Relaxed structures from a DFT study of C2H6 adsorbed on a free monolayer of MoS2, with one top S in 16 missing

They can include metastable forms and reference structures, such as a clean host or a free molecule. Learned potentials proposed many of the starting structures, and made any amorphous part.

A slab (C2H6Mo16S31), relaxed in r2SCAN+rVV10 with the first atom held:
55
Lattice="12.6927 0 0 -6.3464 10.9922 0 0 0 24" pbc="T T F"
S 1.587 0.916 5.052
S 6.331 9.177 4.999
S 4.748 0.935 5.103
S 7.914 0.935 5.104
S 11.074 0.916 5.053
S -0.016 3.679 5.079
S 3.167 3.675 5.093
S 6.331 3.676 5.104
S 9.494 3.675 5.094
S -1.604 6.43 5.079
S 1.573 6.43 5.079
S 4.767 6.423 5.053
S 7.895 6.423 5.053
S -3.194 9.199 5.051
S -0.015 9.188 5.093
S 3.164 9.199 5.053
Mo -0.016 1.817 6.609
Mo 3.152 1.837 6.647
Mo 9.509 1.838 6.647
Mo -1.607 4.594 6.636
Mo 1.576 4.594 6.636
Mo 4.751 4.606 6.647
Mo 7.911 4.607 6.648
Mo -3.216 7.361 6.608
Mo -0.015 7.35 6.636
Mo 3.186 7.361 6.609
Mo 6.331 7.401 6.568
Mo -4.823 10.065 6.566
Mo -1.614 10.093 6.646
Mo 1.584 10.093 6.647
Mo 4.793 10.065 6.568
Mo 6.331 1.849 6.663
S 1.524 0.858 8.164
S 4.733 0.925 8.211
S 7.929 0.926 8.212
S 11.137 0.859 8.163
S -0.016 3.657 8.175
S 3.154 3.682 8.2
S 6.331 3.694 8.212
S 9.508 3.683 8.2
S -1.622 6.441 8.175
S 1.591 6.44 8.175
S 4.785 6.505 8.163
S 7.877 6.508 8.164
S -3.274 9.174 8.161
S -0.016 9.172 8.2
S 3.246 9.173 8.164
H 6.349 9.202 9.666
C 6.261 9.192 10.755
H 5.672 8.313 11.026
H 5.687 10.076 11.043
H -4.492 8.289 11.126
H -4.473 10.049 11.134
C -5.062 9.174 11.417
H -5.146 9.17 12.506

A slab (C2H6Mo16S31), relaxed in r2SCAN+rVV10 with the first atom held:
55
Lattice="12.6927 0 0 -6.3464 10.9922 0 0 0 24" pbc="T T F"
S 1.587 0.916 5.052
S -3.195 9.2 5.05
S 6.331 9.178 4.998
S 4.748 0.938 5.101
S 7.913 0.938 5.101
S 11.074 0.918 5.05
S -0.015 3.679 5.078
S 3.168 3.677 5.092
S 6.331 3.679 5.103
S 9.494 3.678 5.092
S -1.604 6.431 5.077
S 1.573 6.43 5.077
S 4.767 6.426 5.053
S 7.894 6.426 5.053
S -0.015 9.189 5.089
S 3.164 9.2 5.05
Mo -0.016 1.817 6.608
Mo 3.152 1.839 6.645
Mo 9.509 1.84 6.644
Mo -1.607 4.595 6.635
Mo 1.576 4.595 6.635
Mo 4.751 4.609 6.646
Mo 7.911 4.609 6.646
Mo -3.215 7.362 6.607
Mo -0.015 7.352 6.633
Mo 3.185 7.362 6.607
Mo 6.331 7.404 6.568
Mo -4.823 10.065 6.567
Mo -1.613 10.096 6.643
Mo 1.583 10.096 6.643
Mo 4.792 10.068 6.565
Mo 6.331 1.851 6.661
S 1.525 0.858 8.162
S 4.734 0.927 8.209
S 7.929 0.928 8.209
S 11.135 0.861 8.161
S -0.015 3.658 8.174
S 3.154 3.684 8.199
S 6.331 3.695 8.211
S 9.508 3.684 8.199
S -1.621 6.442 8.173
S 1.591 6.442 8.173
S 4.784 6.508 8.164
S 7.878 6.51 8.164
S -3.271 9.175 8.16
S -0.015 9.174 8.196
S 3.242 9.177 8.16
H 5.756 9.137 9.891
H -5.267 9.181 10.445
H -0.028 0.427 10.84
C 6.387 9.249 10.776
H 6.192 8.394 11.426
C 6.114 10.565 11.49
H 5.072 10.637 11.806
H -5.954 10.672 12.378

A slab (C2H6Mo16S31), relaxed in r2SCAN+rVV10 with the first atom held:
55
Lattice="12.6927 0 0 -6.3464 10.9922 0 0 0 24" pbc="T T F"
S 1.587 0.916 5.052
S 6.332 9.179 5.004
S 4.749 0.937 5.101
S 7.914 0.937 5.101
S 11.076 0.917 5.051
S -0.015 3.681 5.077
S 3.168 3.679 5.091
S 6.332 3.679 5.103
S 9.495 3.679 5.091
S -1.603 6.433 5.078
S 1.574 6.433 5.077
S 4.768 6.427 5.054
S 7.895 6.427 5.054
S -3.195 9.202 5.054
S -0.015 9.191 5.092
S 3.166 9.202 5.053
Mo -0.015 1.82 6.607
Mo 3.152 1.841 6.643
Mo 9.511 1.841 6.643
Mo -1.606 4.597 6.634
Mo 1.576 4.597 6.634
Mo 4.752 4.609 6.646
Mo 7.911 4.609 6.646
Mo -3.215 7.363 6.609
Mo -0.015 7.353 6.634
Mo 3.186 7.363 6.608
Mo 6.331 7.403 6.572
Mo -4.822 10.068 6.571
Mo -1.614 10.097 6.646
Mo 1.584 10.097 6.646
Mo 4.793 10.068 6.57
Mo 6.331 1.851 6.661
S 1.526 0.864 8.163
S 4.731 0.93 8.208
S 7.932 0.932 8.207
S 11.137 0.865 8.162
S -0.015 3.661 8.173
S 3.154 3.685 8.198
S 6.331 3.694 8.211
S 9.509 3.685 8.198
S -1.62 6.442 8.174
S 1.591 6.442 8.174
S 4.783 6.506 8.164
S 7.88 6.507 8.164
S -3.272 9.176 8.164
S -0.015 9.175 8.2
S 3.245 9.175 8.163
H 1.661 10.053 10.629
H 6.442 1.061 10.81
H -0.729 10.557 11.238
C 6.423 0.242 11.533
C 1.415 10.513 11.589
H 8.573 0.207 11.841
H 1.408 9.719 12.338
H 6.157 0.668 12.503

A slab (C2H6Mo16S31), relaxed in r2SCAN+rVV10 with the first atom held:
55
Lattice="12.6927 0 0 -6.3464 10.9922 0 0 0 24" pbc="T T F"
S 1.587 0.916 5.052
S 6.331 9.178 5.002
S 4.748 0.936 5.1
S 7.913 0.936 5.101
S 11.075 0.916 5.051
S -0.017 3.679 5.074
S 3.168 3.676 5.088
S 6.33 3.677 5.101
S 9.493 3.676 5.089
S -1.605 6.431 5.075
S 1.573 6.432 5.074
S 4.768 6.425 5.052
S 7.893 6.425 5.052
S -3.197 9.2 5.051
S -0.016 9.19 5.089
S 3.165 9.2 5.051
Mo -0.015 1.819 6.606
Mo 3.152 1.839 6.643
Mo 9.51 1.839 6.643
Mo -1.607 4.595 6.632
Mo 1.575 4.596 6.629
Mo 4.75 4.607 6.644
Mo 7.91 4.607 6.644
Mo -3.216 7.362 6.606
Mo -0.016 7.351 6.631
Mo 3.185 7.361 6.606
Mo 6.331 7.401 6.57
Mo -4.823 10.066 6.57
Mo -1.614 10.094 6.643
Mo 1.583 10.094 6.643
Mo 4.792 10.066 6.569
Mo 6.331 1.849 6.661
S 1.526 0.864 8.162
S 4.732 0.925 8.207
S 7.93 0.926 8.207
S 11.137 0.863 8.162
S -0.015 3.66 8.171
S 3.151 3.686 8.194
S 6.331 3.695 8.209
S 9.508 3.684 8.197
S -1.621 6.441 8.171
S 1.589 6.44 8.171
S 4.782 6.504 8.163
S 7.879 6.505 8.162
S -3.273 9.174 8.162
S -0.016 9.174 8.196
S 3.242 9.173 8.162
H 6.375 1.772 10.64
H 3.895 2.205 10.944
H 4.805 3.709 11.053
C 4.646 2.74 11.531
C 5.944 1.95 11.627
H 5.784 0.976 12.093
H 6.692 2.482 12.218
H 4.218 2.926 12.518
